Relaxed structures from a DFT study of these cases:
- Pd (Fm-3m)
- pseudomorphic Pd on W(110)

They can include metastable forms and reference structures, such as a clean host or a free molecule. Learned potentials proposed many of the starting structures, and made any amorphous part.

Whole layers (PdW8), relaxed in r2SCAN+rVV10 with the first 2 atoms held:
9
Lattice="2.738 0 0 1.8254 2.5814 0 0 0 37.6" pbc="T T F"
W 0 0 2
W 0.913 1.291 4.236
W 1.826 2.581 6.476
W 0.914 1.29 8.709
W 1.827 2.581 10.952
W 0.913 1.291 13.185
W 2.733 0.004 15.417
W 3.63 1.306 17.634
Pd 2.218 2.304 19.73

Whole layers (PdW8), relaxed in PBEsol with the first 2 atoms held:
9
Lattice="2.7319 0 0 1.8212 2.5756 0 0 0 37.5154" pbc="T T F"
W 0 0 1.996
W 0.911 1.288 4.226
W 1.822 2.575 6.459
W 0.912 1.287 8.687
W 1.823 2.575 10.925
W 0.911 1.288 13.153
W 2.726 0.004 15.379
W 3.619 1.305 17.594
Pd 2.22 2.293 19.677

Whole layers (PdW8), relaxed in rev-vdW-DF2 with the first 2 atoms held:
9
Lattice="2.747 0 0 1.8314 2.5899 0 0 0 37.7237" pbc="T T F"
W 0 0 2.007
W 0.916 1.295 4.249
W 0 0 6.495
W 0.916 1.295 8.736
W 2.746 0 10.987
W 3.66 1.297 13.227
W 2.738 0.006 15.467
W 3.636 1.315 17.692
Pd 2.236 2.303 19.801

Whole layers (PdW8), relaxed in RPBE with the first 2 atoms held:
9
Lattice="2.7691 0 0 1.8461 2.6108 0 0 0 38.0271" pbc="T T F"
W 0 0 2.023
W 0.923 1.305 4.284
W 0 0 6.549
W 0.923 1.305 8.806
W 2.769 0 11.075
W 3.69 1.307 13.332
W 2.761 0.006 15.59
W 3.666 1.325 17.83
Pd 2.249 2.325 19.967

Whole layers (Pd2W8), relaxed in r2SCAN+rVV10 with the first 2 atoms held:
10
Lattice="2.738 0 0 1.8254 2.5814 0 0 0 37.6" pbc="T T F"
W 0 0 2
W 0.913 1.291 4.236
W 0.001 0 6.476
W 0.914 1.29 8.709
W 0.001 0 10.951
W 3.65 1.292 13.184
W 2.729 0.006 15.424
W 3.629 1.305 17.647
Pd 2.19 2.321 19.739
Pd 1.518 0.858 21.933

Whole layers (Pd2W8), relaxed in PBEsol with the first 2 atoms held:
10
Lattice="2.7319 0 0 1.8212 2.5756 0 0 0 37.5154" pbc="T T F"
W 0 0 1.995
W 0.911 1.288 4.226
W 2.731 0 6.459
W 3.642 1.288 8.687
W 2.73 0.001 10.924
W 3.638 1.291 13.152
W 2.717 0.01 15.386
W 3.611 1.309 17.606
Pd 2.192 2.312 19.693
Pd 1.525 0.849 21.871

Whole layers (Pd2W8), relaxed in rev-vdW-DF2 with the first 2 atoms held:
10
Lattice="2.747 0 0 1.8314 2.5899 0 0 0 37.7237" pbc="T T F"
W 0 0 2.007
W 0.916 1.295 4.249
W 2.747 0.001 6.494
W 3.662 1.296 8.734
W 2.746 0.002 10.983
W 3.658 1.299 13.222
W 2.733 0.011 15.469
W 3.632 1.317 17.7
Pd 2.21 2.321 19.806
Pd 1.546 0.846 22.018

Whole layers (Pd2W8), relaxed in RPBE with the first 2 atoms held:
10
Lattice="2.7691 0 0 1.8461 2.6108 0 0 0 38.0271" pbc="T T F"
W 0 0 2.023
W 0.923 1.305 4.284
W 2.769 0 6.548
W 3.692 1.306 8.806
W 2.768 0.001 11.073
W 3.688 1.309 13.33
W 2.756 0.01 15.595
W 3.663 1.326 17.842
Pd 2.225 2.341 19.973
Pd 1.551 0.858 22.239

Whole layers (Pd3W8), relaxed in r2SCAN+rVV10 with the first 2 atoms held:
11
Lattice="2.738 0 0 1.8254 2.5814 0 0 0 37.6" pbc="T T F"
W 0 0 2
W 0.913 1.291 4.236
W 1.826 2.581 6.476
W 0.914 1.289 8.709
W 1.827 2.579 10.95
W 0.914 1.289 13.183
W 2.733 0.003 15.42
W 3.635 1.301 17.637
Pd 2.22 2.3 19.741
Pd 0.96 1.254 21.936
Pd 2.459 0.191 24.091

Whole layers (Pd3W8), relaxed in r2SCAN+rVV10 with the first 2 atoms held:
11
Lattice="2.738 0 0 1.8254 2.5814 0 0 0 37.6" pbc="T T F"
W 0 0 2
W 0.913 1.291 4.236
W 2.737 0.001 6.476
W 3.648 1.292 8.709
W 2.734 0.002 10.95
W 3.644 1.294 13.182
W 2.723 0.009 15.418
W 3.62 1.31 17.636
Pd 2.199 2.312 19.743
Pd 1.583 0.812 21.943
Pd 2.83 1.868 24.098

Whole layers (Pd3W8), relaxed in PBEsol with the first 2 atoms held:
11
Lattice="2.7319 0 0 1.8212 2.5756 0 0 0 37.5154" pbc="T T F"
W 0 0 1.995
W 0.911 1.288 4.226
W 2.731 0.001 6.459
W 3.641 1.289 8.687
W 2.729 0.002 10.924
W 3.637 1.292 13.151
W 2.717 0.01 15.383
W 3.613 1.309 17.597
Pd 2.217 2.295 19.696
Pd 0.959 1.252 21.88
Pd 2.447 0.198 24.011

Whole layers (Pd3W8), relaxed in rev-vdW-DF2 with the first 2 atoms held:
11
Lattice="2.747 0 0 1.8314 2.5899 0 0 0 37.7237" pbc="T T F"
W 0 0 2.007
W 0.916 1.295 4.249
W 1.832 2.59 6.495
W 0.917 1.294 8.735
W 1.832 2.589 10.983
W 3.662 1.295 13.223
W 2.738 0.006 15.466
W 3.64 1.311 17.691
Pd 2.239 2.3 19.81
Pd 0.978 1.249 22.025
Pd 2.467 0.193 24.195

Whole layers (Pd3W8), relaxed in RPBE with the first 2 atoms held:
11
Lattice="2.7691 0 0 1.8461 2.6108 0 0 0 38.0271" pbc="T T F"
W 0 0 2.023
W 0.923 1.305 4.284
W 1.846 2.61 6.549
W 0.924 1.304 8.806
W 1.848 2.608 11.072
W 0.923 1.303 13.33
W 2.762 0.002 15.592
W 3.672 1.317 17.833
Pd 2.261 2.313 19.977
Pd 1.011 1.237 22.248
Pd 2.523 0.165 24.471

Whole layers (PdW8), relaxed in r2SCAN+rVV10 with the first 2 atoms held:
9
Lattice="2.738 0 0 1.8254 2.5814 0 0 0 37.6" pbc="T T F"
W 0 0 2
W 0.913 1.291 4.236
W 0 0.001 6.474
W 0.914 1.292 8.709
W 0.002 0 10.945
W 0.918 1.289 13.183
W 0.004 0 15.39
Pd 3.275 1.561 17.595
W 1.921 2.518 19.759

Whole layers (PdW8), relaxed in r2SCAN+rVV10 with the first 2 atoms held:
9
Lattice="2.738 0 0 1.8254 2.5814 0 0 0 37.6" pbc="T T F"
W 0 0 2
W 0.913 1.291 4.236
W 1.826 2.581 6.474
W 0.913 1.29 8.709
W 1.825 2.581 10.945
W 3.648 1.292 13.183
W 1.825 2.581 15.39
Pd 1.293 1.02 17.595
W 2.646 0.063 19.76

Whole layers (PdW8), relaxed in PBEsol with the first 2 atoms held:
9
Lattice="2.7319 0 0 1.8212 2.5756 0 0 0 37.5154" pbc="T T F"
W 0 0 1.996
W 0.911 1.288 4.226
W 2.731 0.001 6.457
W 3.641 1.289 8.686
W 0 0 10.918
W 0.915 1.285 13.15
W 1.825 2.573 15.354
Pd 3.252 1.566 17.55
W 1.903 2.519 19.706

Whole layers (PdW8), relaxed in rev-vdW-DF2 with the first 2 atoms held:
9
Lattice="2.747 0 0 1.8314 2.5899 0 0 0 37.7237" pbc="T T F"
W 0 0 2.007
W 0.916 1.295 4.249
W 2.747 0 6.493
W 0.916 1.295 8.735
W 1.833 2.588 10.98
W 0.922 1.29 13.224
W 1.838 2.585 15.439
Pd 3.271 1.574 17.656
W 1.915 2.532 19.835

Whole layers (PdW8), relaxed in RPBE with the first 2 atoms held:
9
Lattice="2.7691 0 0 1.8461 2.6108 0 0 0 38.0271" pbc="T T F"
W 0 0 2.023
W 0.923 1.305 4.284
W 2.769 0 6.546
W 3.692 1.306 8.806
W 1.847 2.61 11.067
W 0.928 1.303 13.33
W 1.851 2.609 15.56
Pd 3.291 1.592 17.809
W 1.925 2.558 20.012
